Relaxed structures: amorphous Ge41Se32Te27

A learned potential made each cell by melting and quenching, and DFT then relaxed it at 0 K.

A cell of the glass, with its volume free (Ge41Se32Te27), relaxed in r2SCAN+rVV10:
100
Lattice="14.3024 0 0 0 14.3024 0 0 0 14.3024" pbc="T T T"
Ge 0.153 4.653 0.129
Ge 1.971 7.701 0.129
Ge 1.957 10.118 0.251
Ge 9.755 3.355 0.417
Se 13.882 10.516 0.374
Ge 5.997 11.271 0.405
Te 10.916 5.936 0.491
Se 4.27 7.257 0.499
Se 12.32 2.544 0.808
Se 8.183 8.625 0.802
Te 1.145 14.269 0.815
Te 2.508 3.658 1.033
Te 7.016 4.726 1.349
Ge 7.812 0.247 1.4
Te 5.385 1.208 1.491
Se 11.447 12.939 1.453
Ge 5.126 9.246 1.847
Ge 13.776 12.449 1.815
Te 0.303 6.79 1.925
Ge 11.49 0.81 2.318
Se 2.989 10.664 2.288
Te 7.619 12.109 2.353
Se 11.354 9.605 2.626
Ge 9.8 7.553 2.741
Te 9.172 1.623 3.136
Ge 2.84 4.805 3.374
Ge 2.916 7.376 3.366
Ge 5.089 13.396 3.646
Ge 6.548 5.448 3.927
Ge 13.522 8.382 4.148
Se 12.943 1.157 4.153
Te 5.016 3.367 4.169
Te 0.091 11.724 4.357
Se 12.039 6.286 4.481
Te 5.503 7.696 4.541
Se 8.77 5.064 4.691
Te 2.684 0.437 4.841
Ge 10.779 10.273 4.819
Se 1.101 4.038 4.904
Se 10.299 12.565 5.152
Ge 12.579 13.402 5.328
Se 6.607 0.267 5.376
Se 8.968 8.798 5.357
Se 1.609 7.912 5.489
Se 4.732 11.252 5.458
Ge 10.838 7.418 6.161
Se 10.366 2.473 6.376
Ge 3.063 12.722 6.439
Ge 4.633 1.504 6.537
Ge 1.49 5.787 6.474
Se 12.359 9.314 6.455
Ge 6.367 12.526 6.926
Ge 9.025 4.346 6.978
Se 3.674 5.22 7.442
Te 1.002 11.616 7.453
Ge 13.63 3.505 7.553
Te 12.992 13.935 7.909
Se 6.878 7.262 8.018
Se 10.273 6.117 8.073
Se 14.236 5.847 8.214
Se 4.452 13.586 8.196
Ge 11.092 1.527 8.447
Se 1.555 2.346 8.408
Te 3.234 9.488 8.419
Te 7.076 3.41 8.484
Ge 4.522 7.266 8.583
Te 9.657 10.63 8.642
Ge 6.876 10.66 9.055
Te 9.099 0.253 9.619
Se 12.243 3.222 9.644
Ge 2.463 4.324 9.69
Ge 6.848 5.682 9.829
Ge 0.053 1.15 10.114
Ge 10.96 12.574 10.135
Te 13.886 10.216 10.544
Te 4.399 2.45 10.579
Se 1.96 13.795 10.668
Se 4.693 6.26 10.773
Ge 2.045 8.97 10.822
Te 6.535 12.725 10.786
Ge 9.776 9.297 10.922
Se 11.148 7.406 11.06
Te 7.199 8.913 11.394
Ge 7.82 1.624 11.856
Se 9.57 3.551 11.991
Ge 7.827 5.201 12.086
Se 0.51 2.721 12.212
Se 12.628 13.896 12.198
Ge 0.524 12.333 12.303
Ge 2.717 1.07 12.4
Te 0.865 6.497 12.367
Te 3.314 10.848 12.426
Ge 12.94 8.472 12.518
Te 10.219 11.281 12.615
Ge 7.511 11.24 12.677
Te 5.622 3.794 12.844
Ge 13.664 1.129 13.608
Se 9.014 0.275 13.664
Te 4.622 13.473 13.99
Ge 8.42 6.482 14.226

A cell of the glass, with its volume free (Ge41Se32Te27), relaxed in r2SCAN+rVV10:
100
Lattice="14.4127 0 0 0 14.4127 0 0 0 14.4127" pbc="T T T"
Se 5.85 4.992 0.358
Ge 14.337 4.888 0.82
Ge 8.223 10.094 0.834
Ge 7.861 6.613 1.046
Te 1.213 14.409 1.015
Se 13.256 2.804 1.12
Se 9.05 13.913 1.189
Ge 4.69 9.583 1.448
Te 4.891 0.622 1.468
Ge 7.224 3.133 1.465
Ge 2.422 12.208 1.615
Te 10.121 8.557 1.717
Se 9.248 4.618 2.026
Se 0.905 10.457 2.152
Ge 6.958 13.612 2.295
Se 0.218 6.054 2.819
Te 6.674 10.954 2.837
Se 12.31 12.843 2.9
Ge 3.928 7.507 3.143
Ge 3.368 4.777 3.207
Se 10.438 1.822 3.331
Ge 12.439 3.188 3.413
Te 6.519 7.588 3.543
Ge 12.243 5.748 3.612
Ge 5.102 1.589 3.938
Se 5.658 3.89 3.927
Te 3.679 12.425 3.889
Se 13.015 8.961 4.037
Ge 1.788 10.696 4.347
Ge 11.595 0.093 4.486
Te 7.309 0.385 4.619
Ge 12.721 11.227 4.573
Se 9.047 9.977 5.135
Te 13.697 1.53 5.228
Te 2.656 8.524 5.351
Se 3.313 1.121 5.462
Te 8.63 6.152 5.596
Te 2.594 5.101 5.766
Se 0.254 11.733 5.894
Ge 10.854 11.113 6.111
Te 13.086 5.672 6.22
Ge 13.683 8.564 6.41
Te 10.132 13.575 6.453
Se 6.095 8.966 6.845
Ge 5.21 6.335 6.941
Ge 8.502 8.434 6.9
Ge 3.602 2.954 7.013
Ge 10.606 5.359 7.078
Te 10.081 2.81 7.431
Ge 6.169 2.894 7.367
Ge 6.137 13.324 7.457
Se 11.747 9.709 7.774
Ge 12.94 2.506 7.852
Te 3.612 12.262 8.126
Se 1.506 2.776 8.267
Se 7.752 11.68 8.633
Te 13.032 14.276 8.723
Se 6.639 4.9 8.781
Se 3.687 7.168 8.775
Ge 5.406 8.734 9.144
Te 1.042 9.8 9.11
Te 6.245 0.971 9.321
Ge 9.303 8.736 9.306
Ge 1.468 0.529 9.404
Te 10.601 6.291 9.53
Ge 9.404 3.805 10.069
Se 9.403 0.463 10.222
Te 13.348 8.676 10.436
Te 4.648 11.089 10.376
Ge 3.832 1.171 10.466
Se 7.14 7.921 10.504
Ge 8.856 12.579 10.517
Se 1 5.368 10.572
Ge 11.671 0.672 10.831
Se 10.879 11.36 10.805
Ge 5.414 5.646 10.872
Te 11.942 3.23 11.033
Ge 2.174 10.5 11.329
Se 4.307 3.32 11.705
Te 0.64 1.68 11.882
Se 0.807 12.391 11.854
Ge 0.353 7.179 11.994
Ge 2.044 3.906 12.116
Se 7.377 12.413 12.367
Se 4.285 14.093 12.377
Ge 7.081 4.685 12.643
Se 9.06 6.084 12.934
Ge 11.265 12.091 13.03
Ge 2.006 14.118 12.99
Se 12.164 14.302 13.047
Te 2.252 8.582 13.121
Te 8.155 2.343 13.222
Te 12.776 6.329 13.541
Ge 11.216 8.734 13.621
Te 6.334 8.784 13.923
Ge 10.199 4.089 14.127
Se 12.731 10.645 14.138
Ge 9.01 12.115 14.057
Se 2.165 4.679 14.364
Se 3.96 11.458 14.392

A cell of the glass, with its volume free (Ge41Se32Te27), relaxed in r2SCAN+rVV10:
100
Lattice="14.3186 0 0 0 14.3186 0 0 0 14.3186" pbc="T T T"
Se 0.095 6.083 0.124
Ge 6.906 8.755 0.391
Te 0.163 13.875 0.523
Se 8.469 10.615 0.556
Ge 8.545 1.538 0.751
Ge 6.411 4.985 0.774
Ge 2.47 12.229 0.883
Se 4.717 9.611 0.951
Ge 6.817 12.302 1.036
Te 11.221 7.318 1.606
Te 2.496 2.862 1.813
Te 9.039 3.781 1.967
Ge 12.876 5.173 2.073
Se 7.212 7.053 2.082
Se 14.103 9.904 2.101
Se 11.142 11.742 2.216
Ge 13.485 12.205 2.335
Se 3.62 13.92 2.32
Se 7.9 14.127 2.457
Ge 4.686 4.204 2.645
Ge 5.632 10.95 2.716
Se 11.646 1.119 2.854
Ge 10.221 13.625 3.308
Se 0.118 6.277 3.628
Ge 3.936 12.224 3.965
Te 7.723 10.202 4.146
Te 5.677 2.298 4.18
Ge 5.538 7.924 4.186
Te 10.95 7.961 4.238
Te 3.574 5.917 4.324
Te 0.581 2.254 4.437
Ge 12.984 9.657 4.44
Se 0.047 12.965 4.447
Ge 7.927 3.753 4.519
Se 11.542 4.499 4.885
Ge 11.254 2.146 5.034
Ge 13.96 4.585 5.185
Ge 1.847 11.513 5.304
Se 5.481 13.203 5.499
Se 9.026 1.814 5.715
Te 0.927 9.106 5.735
Se 7.06 6.788 5.847
Te 9.891 13.184 5.84
Ge 11.728 11.278 6.049
Ge 6.256 11.029 6.155
Ge 5.209 5.114 6.407
Te 13.237 1.295 6.51
Se 4.48 9.519 6.569
Te 3.411 2.069 7.027
Te 10.311 9.35 7.208
Se 0.304 5.17 7.38
Te 2.329 12.8 7.55
Ge 12.516 7.472 7.583
Se 3.847 6.644 7.946
Ge 6.014 8.028 8.006
Se 12.923 12.01 8.133
Se 7.416 11.058 8.183
Se 6.871 0.097 8.41
Te 7.129 3.99 8.391
Te 10.663 5.729 8.582
Ge 5.461 2.065 8.728
Ge 13.607 3.302 8.725
Ge 11.569 14.108 8.898
Te 1.505 1.644 9.031
Ge 5.529 12.249 9.34
Te 2.027 10.704 9.394
Ge 11.391 10.485 9.479
Ge 3.392 4.854 9.646
Se 12.904 8.43 10.021
Te 9.498 2.759 10.109
Se 9.798 12.941 10.229
Ge 8.275 0.477 10.352
Se 1.619 6.373 10.55
Ge 10.85 7.286 10.639
Ge 0.275 4.436 10.887
Se 13.166 0.348 10.965
Se 4.593 1.763 10.954
Te 4.945 8.544 11.132
Te 9.242 9.27 11.27
Ge 4.814 5.907 11.512
Se 6.722 11.532 11.462
Ge 1.653 11.658 11.765
Ge 11.2 1.644 12.043
Ge 6.444 0.749 12.066
Te 7.418 5.459 12.067
Ge 7.194 8 12.315
Se 1.627 3.057 12.379
Ge 13.851 12.829 12.431
Ge 13.015 4.954 12.738
Se 10.948 6.151 12.72
Se 12.153 11.256 12.772
Te 1.522 9.414 12.978
Se 3.263 13.209 12.964
Ge 5.777 12.938 13.074
Te 9.92 14.201 13.592
Ge 13.262 9.284 13.836
Se 6.48 2.115 14.026
Te 3.883 6.239 14.036
Te 12.211 2.894 14.117
Ge 1.955 4.498 14.209

A cell of the glass, with its volume free (Ge41Se32Te27), relaxed in r2SCAN+rVV10:
100
Lattice="14.4252 0 0 0 14.4252 0 0 0 14.4252" pbc="T T T"
Te 2.095 1.288 0.014
Se 1.48 12.114 0.146
Se 8.109 9.433 0.195
Ge 7.861 4.287 0.561
Ge 10.673 12.772 0.556
Se 12.406 0 0.766
Ge 3.055 3.618 0.899
Ge 9.339 7.557 1.087
Te 5.414 12.551 1.147
Ge 6.482 2.397 1.258
Ge 9.798 2.979 1.304
Te 0.75 4.387 1.656
Ge 3.05 11.754 1.992
Te 11.557 8.127 2.29
Te 7.592 6.135 2.388
Se 0.789 8.267 2.37
Se 8.318 1.395 2.469
Se 9.622 11.88 2.49
Te 4.622 3.083 2.906
Se 11.072 4.048 3
Te 13.621 11.859 3.135
Ge 2.601 9.57 3.212
Se 2.598 13.744 3.271
Ge 1.457 6.186 3.44
Te 4.724 8.148 3.447
Ge 11.301 1.118 3.754
Te 13.998 1.274 4.075
Ge 10.565 13.099 4.346
Ge 9.081 3.954 4.526
Se 5.404 11.49 4.454
Ge 3.726 5.949 4.614
Ge 10.593 8.286 4.682
Te 8.393 9.669 4.698
Ge 0.792 13.11 4.891
Ge 4.708 13.861 4.964
Te 13.891 5.588 5.121
Se 1.753 10.431 5.287
Ge 12.165 11.48 5.311
Se 8.431 13.176 5.573
Ge 0.156 3.156 5.845
Se 10.592 2.12 5.98
Te 10.154 6.069 6.071
Se 12.296 9.191 6.069
Ge 3.919 10.913 6.209
Te 2.712 2.954 6.309
Ge 7.701 7.345 6.579
Te 2.447 7.165 6.755
Ge 9.017 0.599 6.93
Se 6.863 1.606 7.026
Se 6.234 5.324 6.985
Se 13.306 12.849 6.993
Ge 9.104 10.698 7.14
Se 3.599 13.103 7.096
Te 4.632 8.814 7.608
Se 6.822 11.001 8.144
Te 13.405 2.854 8.161
Ge 3.205 4.883 8.217
Ge 7.067 3.64 8.385
Se 9.125 8.219 8.544
Ge 4.672 1.032 8.935
Ge 11.903 12.682 8.94
Se 1.129 10.168 8.95
Te 9.533 3.994 9.093
Ge 0.741 4.586 9.09
Te 13.51 6.672 9.201
Te 9.656 14.134 9.328
Se 11.688 10.349 9.56
Ge 7.65 9.561 9.865
Ge 0.964 8.113 10.174
Se 2.466 0.46 10.444
Te 5.426 3.333 10.405
Ge 13.823 10.904 10.408
Te 6.224 13.739 10.397
Se 13.505 13.225 10.696
Se 2.941 7.021 10.756
Ge 9.116 2.12 11.005
Se 6.168 8.264 11.103
Se 3.571 11.199 11.275
Se 8.635 11.245 11.308
Ge 12.306 4.446 11.546
Ge 4.035 13.524 11.648
Te 0.644 3.963 11.716
Se 10.617 7.994 11.826
Se 11.533 2.008 11.852
Ge 3.006 2.45 11.97
Te 14.387 9.239 12.44
Te 8.113 4.92 12.495
Ge 5.771 10.092 12.723
Ge 9.729 9.902 12.921
Ge 2.024 6.308 13.031
Ge 2.293 10.4 13.157
Te 8.976 14.021 13.427
Se 5.884 1.553 13.531
Ge 10.079 6.371 13.477
Se 4.058 4.93 13.613
Se 11.661 10.943 13.808
Ge 4.279 14.268 13.987
Ge 10.784 1.381 14.073
Te 12.26 5.196 14.12
Te 3.856 8.713 14.25

A cell of the glass, with its volume free (Ge41Se32Te27), relaxed in r2SCAN+rVV10:
100
Lattice="14.3846 0 0 0 14.3846 0 0 0 14.3846" pbc="T T T"
Te 0.047 8.024 0.228
Ge 11.012 3.033 0.284
Te 5.345 0.482 0.534
Se 9.563 13.346 0.945
Ge 3.441 2.694 1.031
Te 12.988 0.911 1.234
Se 9.102 2.547 1.836
Ge 4.515 10.98 1.807
Te 1.96 12.231 1.795
Te 5.69 4.246 1.987
Se 11.963 4.788 2.021
Te 4.151 8.255 2.193
Ge 12.022 10.425 2.22
Ge 13.673 3.177 2.442
Te 1.399 4.832 2.383
Ge 9.749 11.529 2.487
Se 8.805 6.189 2.625
Se 7.788 10.019 2.579
Ge 10.507 0.525 2.691
Ge 6.791 14.085 2.761
Ge 13.671 6.878 3.497
Ge 0.494 0.035 3.559
Ge 6.001 2.133 3.646
Te 3.237 1.619 3.658
Ge 9.933 4.291 3.664
Se 11.53 8.617 3.862
Te 12.816 12.504 4.103
Te 5.078 12.354 4.238
Ge 4.924 5.114 4.363
Ge 8.963 7.84 4.391
Te 1.136 8.86 4.517
Se 9.104 12.746 4.525
Se 13.503 2.22 4.624
Ge 2.607 3.974 4.649
Ge 7.357 11.068 4.704
Te 5.161 7.671 4.764
Se 6.444 3.647 5.499
Ge 13.252 10.059 5.539
Se 13.239 5.712 5.715
Ge 0.387 3.905 5.874
Te 1.887 13.902 6.159
Se 11.174 0.539 6.411
Ge 11.157 12.447 6.434
Te 9.83 6.38 6.527
Se 7.145 0.232 6.563
Ge 0.61 11.694 6.814
Ge 1.421 8.328 7.108
Te 7.453 10.086 7.141
Se 2.344 6.185 7.307
Ge 9.182 0.838 7.571
Te 3.946 2.738 7.647
Se 6.003 6.276 7.833
Ge 8.022 7.543 7.913
Te 13.267 8.261 7.937
Se 0.039 2.999 8.047
Se 9.072 3.168 7.968
Te 2.654 10.405 8.044
Ge 1.804 1.382 8.073
Te 13.291 12.686 8.578
Ge 6.008 1.105 8.693
Se 4.805 13.318 8.99
Te 11.91 5.571 9.438
Ge 12.843 10.322 9.511
Se 9.102 13.717 9.46
Se 10.483 10.197 9.65
Ge 2.606 5.443 9.709
Ge 10.564 3.415 9.795
Ge 4.815 6.753 9.879
Se 1.318 0.301 10.153
Se 12.11 1.695 10.326
Te 5.037 9.408 10.375
Te 8.671 7.643 10.459
Se 1.242 7.337 10.766
Ge 3.581 14.196 10.777
Ge 10.462 0.251 11.181
Se 6.824 3.889 11.279
Ge 2.381 9.743 11.3
Ge 6.694 6.257 11.368
Se 4.482 1.81 11.604
Ge 9.082 3.532 11.741
Se 13.73 10.134 11.731
Te 7.621 12.058 11.706
Ge 10.084 11.148 11.822
Ge 2.183 2.752 11.857
Ge 12.143 5.987 11.987
Se 11.704 12.892 12.179
Se 3.443 12.464 12.396
Se 9.097 1.393 12.816
Se 13.827 4.524 12.825
Ge 12.542 8.363 12.839
Ge 1.108 6.25 12.934
Ge 5.457 9.148 12.992
Te 3.306 4.982 13.262
Te 9.954 5.394 13.371
Se 3.224 9.237 13.747
Te 10.259 9.323 13.743
Te 6.612 7.012 13.844
Se 1.5 1.185 13.875
Se 6.853 10.947 13.858
Ge 2.988 13.78 14.363

A cell of the glass, with its volume free (Ge41Se32Te27), relaxed in r2SCAN+rVV10:
100
Lattice="14.4689 0 0 0 14.4689 0 0 0 14.4689" pbc="T T T"
Ge 2.793 12.734 0.051
Se 7.662 3.382 0.331
Ge 13.372 0.317 0.422
Te 10.602 1.015 0.388
Se 5.055 13.206 0.583
Ge 0.603 10.585 0.841
Te 9.099 12.956 0.903
Ge 4.635 2.122 1.404
Te 10.376 7.965 1.352
Te 7.627 10.271 1.471
Se 4.261 4.516 1.782
Se 1.22 12.687 1.87
Ge 6.983 1.996 2.126
Ge 8.423 4.997 2.103
Ge 2.014 3.594 2.294
Ge 5.748 11.788 2.413
Se 2.677 1.275 2.478
Te 0.586 8.722 2.646
Te 11.19 4.269 2.665
Ge 11.202 1.604 2.911
Ge 8.14 14.374 2.868
Ge 3.389 8.298 2.989
Te 13.406 0.339 3.175
Te 6.398 7.22 3.218
Te 12.228 11.222 3.619
Ge 11 8.902 3.747
Se 4.036 10.694 3.666
Se 7.338 3.512 4
Ge 5.197 4.962 4.248
Se 6.524 13.214 4.165
Ge 2.862 12.938 4.257
Te 0.79 4.254 4.42
Se 9.692 0.647 4.511
Ge 10.425 5.602 4.922
Se 12.207 7.225 4.983
Ge 14.145 10.007 5.128
Ge 8.175 7.055 5.162
Ge 1.483 1.774 5.3
Te 8.973 9.541 5.266
Se 2.793 7.779 5.357
Se 0.706 12.314 5.403
Se 3.749 2.556 6.014
Ge 10.952 11.951 6.123
Se 5.859 10.073 6.491
Se 10.846 3.954 6.603
Se 3.973 12.838 6.677
Ge 4.628 8.058 6.847
Se 6.746 0.645 6.97
Se 12.116 14.035 6.957
Te 6.494 6.179 7.062
Ge 4.403 0.661 7.234
Ge 1.959 11.549 7.437
Se 14.022 6.217 7.577
Se 12.419 10.454 7.586
Te 14.435 2.265 7.655
Se 8.425 12.039 8.173
Ge 11.941 5.199 8.332
Ge 6.929 3.035 8.429
Ge 0.876 4.547 8.617
Te 3.496 4.714 8.573
Ge 12.805 12.54 8.646
Ge 6.535 10.609 8.708
Se 10.503 6.996 8.811
Se 3.536 8.601 8.905
Ge 7.248 14.031 9.242
Te 9.149 1.703 9.326
Se 3.695 0.602 9.476
Te 0.774 12.953 9.526
Ge 0.668 1.195 10.102
Te 7.564 8.589 10.155
Ge 9.944 10.889 10.239
Ge 5.364 2.168 10.314
Ge 3.751 6.699 10.316
Ge 12.448 3.837 10.484
Te 7.748 4.775 10.536
Te 5.05 11.811 10.462
Se 11.653 12.604 10.697
Te 12.449 1.268 10.781
Ge 11.727 7.078 10.932
Se 0.222 4.698 10.977
Ge 0.091 7.44 11.233
Ge 6.068 6.594 11.302
Se 4.004 3.482 11.871
Ge 8.808 2.65 11.981
Ge 6.804 10.462 12.005
Se 8.672 11.931 12.103
Se 2.528 7.158 12.232
Se 10.426 8.684 12.229
Te 6.501 0.665 12.25
Te 10.947 4.845 12.301
Te 2.273 0.217 12.924
Ge 4.397 1.719 13.412
Se 13.927 7.319 13.667
Se 2.389 10.538 13.7
Te 6.605 7.013 13.789
Ge 12.077 8.767 13.936
Ge 5.668 9.51 14.11
Te 12.852 11.226 14.137
Te 1.296 4.138 14.382
Te 13.258 3.012 14.452
